Relaxed structures from a DFT study of the aqueous cleavage of the Hf-O bond of Hf(OH)3-OHf(OH)3 (a cluster model of HfO2) by H2O2 (keeping its O-O bond); 3 further explicit waters

They can include metastable forms and fragments. Learned potentials proposed many of the starting structures.

The reactants' complex (14 H, 2 Hf and 12 O atoms, singlet), relaxed in B3LYP-D4 in a continuum of water:
28
pbc="F F F"
O -1.914 2.811 -1.805
Hf -1.004 1.102 -1.29
O -2.522 0.998 0.456
O 0.226 0.833 -2.893
O 0.442 1.374 0.026
Hf 1.548 0.542 1.443
O 1.866 2.161 2.591
O 3.497 0.25 0.975
O 0.437 -0.513 2.831
O -1.391 -2.172 0.746
O -1.841 -1.27 1.783
O 1.803 -1.275 -2.198
O -1.806 -0.793 -1.441
O 1.296 -1.493 0.415
H -2.826 2.909 -2.115
H -2.529 1.767 1.049
H -0.075 0.824 -3.812
H 2.48 2.287 3.326
H 3.817 -0.548 0.53
H 0.29 -0.106 3.697
H -0.971 -0.988 2.225
H -2.359 0.201 1.029
H 1.532 -2.044 -2.722
H 1.237 -0.524 -2.524
H -1.604 -1.663 -0.105
H -1.493 -1.34 -2.176
H 0.389 -1.862 0.528
H 1.472 -1.468 -0.569

The products' complex (14 H, 2 Hf and 12 O atoms, singlet), relaxed in B3LYP-D4 in a continuum of water:
28
pbc="F F F"
O 1.167 2.302 -0.137
Hf 2.141 0.676 -0.92
O 3.924 1.066 -0.207
O 2.725 0.531 -2.849
O 0.073 0.305 -1.698
Hf -2.052 -0.111 1.476
O -2.003 1.002 -0.271
O -2.885 0.747 3.089
O -3.668 -1.189 0.997
O -0.598 -1.661 0.696
O -0.801 -1.641 2.159
O -0.709 -2.262 -2.151
O 1.808 -1.06 0.116
O -0.266 1.268 1.816
H 1.696 3.037 0.206
H 4.773 1.274 0.191
H 2.071 0.423 -3.554
H -2.795 0.982 -0.828
H -0.724 0.62 -1.158
H -3.901 -1.646 0.178
H -0.014 -2.865 -2.459
H 0.387 -1.399 0.541
H 0.374 1.012 2.497
H -0.144 -0.629 -1.955
H -2.489 1.422 3.657
H 2.492 -1.403 0.709
H -0.842 -2.498 -1.215
H 0.261 1.7 1.072

An intermediate (14 H, 2 Hf and 12 O atoms, singlet), relaxed in B3LYP-D4 in a continuum of water:
28
pbc="F F F"
O 2.227 1.128 -1.232
Hf 1.321 -0.682 -1.596
O 2.987 -1.63 -2.043
O 0.853 -1.921 0.005
O -0.48 0.369 -0.963
Hf -1.105 1.476 0.814
O 0.959 2.389 0.622
O -1.199 2.146 2.736
O 0.143 -0.181 1.851
O -2.786 2.286 -0.016
O -1.605 3.193 -0.174
O -1.757 -2.55 0.344
O -2.569 -0.197 1.171
O 0.37 -0.961 -3.352
H 3.192 1.194 -1.257
H 3.806 -2.095 -2.229
H 1.483 -2.617 0.24
H 1.482 2.378 1.438
H -1.497 3.047 2.924
H -3.453 -0.054 0.797
H -1.827 -3.244 1.017
H 0.481 -0.899 1.237
H 1.529 1.938 -0.092
H -0.783 -2.412 0.205
H -1.197 0.33 -1.615
H -2.283 -1.123 0.883
H 0.907 0.134 2.356
H 0.801 -1.443 -4.072

An intermediate (14 H, 2 Hf and 12 O atoms, singlet), relaxed in B3LYP-D4 in a continuum of water:
28
pbc="F F F"
O -0.342 -3.809 -1.048
Hf -0.097 -2.038 -0.231
O 1.021 -2.684 1.351
O 0.791 -1.18 -1.879
O 0.179 -0.062 0.654
Hf -0.364 1.972 0.226
O -1.227 3.573 -0.609
O -0.691 2.415 2.148
O 1.57 2.623 0.003
O 1.318 1.942 -2.518
O 0.15 1.267 -2.004
O 1.531 -0.647 3.014
O -2.094 -1.634 0.008
O -2.283 0.921 -0.265
H -0.446 -4.679 -1.442
H 1.199 -3.626 1.48
H 0.808 -1.668 -2.715
H -1.836 3.743 -1.338
H 0.67 -0.105 1.509
H 2.283 2.211 0.513
H 1.702 2.292 -1.661
H 0.422 0.27 -2.016
H 2.468 -0.403 2.993
H 1.476 -1.516 2.537
H -0.315 1.933 2.898
H -2.753 -2.221 -0.388
H -2.319 -0.094 -0.203
H -2.822 1.203 -1.018

An intermediate (14 H, 2 Hf and 12 O atoms, singlet), relaxed in B3LYP-D4 in a continuum of water:
28
pbc="F F F"
O -1.468 0.017 -3.719
Hf -0.621 -1.223 -2.363
O 1.429 -1.242 -2.18
O -1.728 -1.911 -0.77
O -0.498 0.586 -1.126
Hf 0.427 1.109 0.766
O -0.358 -0.989 1.23
O 0.845 2.779 -0.341
O 2.155 -0.136 0.016
O 1.759 1.97 2.122
O 1.402 0.705 2.784
O -0.52 1.669 4.307
O -1.267 1.775 1.704
O -0.741 -2.877 -3.421
H -1.721 -0.322 -4.589
H 1.931 -2.001 -2.51
H -1.982 -2.845 -0.753
H -0.928 -1.433 0.52
H 1.34 3.495 0.081
H -2.12 1.345 1.547
H 0.764 0.993 3.512
H 1.956 -0.604 -0.872
H 0.3 -1.643 1.511
H -1.028 1.01 4.804
H -0.554 1.383 -1.675
H -0.982 1.757 3.431
H 3.005 0.319 -0.079
H -0.798 -3.687 -3.934

An intermediate (14 H, 2 Hf and 12 O atoms, singlet), relaxed in B3LYP-D4 in a continuum of water:
28
pbc="F F F"
O -3.46 -2.156 1.131
Hf -1.94 -0.949 1.018
O -1.891 -0.374 2.942
O -0.488 -2.235 0.383
O -0.08 0.469 0.779
Hf 1.235 1.082 -1.287
O -0.811 0.728 -2.164
O 0.482 2.796 -0.424
O 1.212 -1.199 -1.281
O 1.992 2.258 -2.763
O 2.078 0.806 -3.14
O 1.983 -0.199 2.177
O 2.894 0.839 -0.08
O -2.637 0.396 -0.353
H -4.214 -2.751 1.154
H -1.203 0.217 3.28
H -0.703 -3.167 0.235
H -1.578 0.614 -1.509
H 0.517 3.637 -0.899
H 2.102 -1.161 2.199
H 2.498 0.123 1.38
H 0.587 -1.663 -0.633
H -0.883 0.005 -2.806
H -0.304 1.389 1.013
H 0.651 0.18 1.432
H 3.437 1.62 0.102
H 2.075 -1.636 -1.212
H -3.549 0.33 -0.672
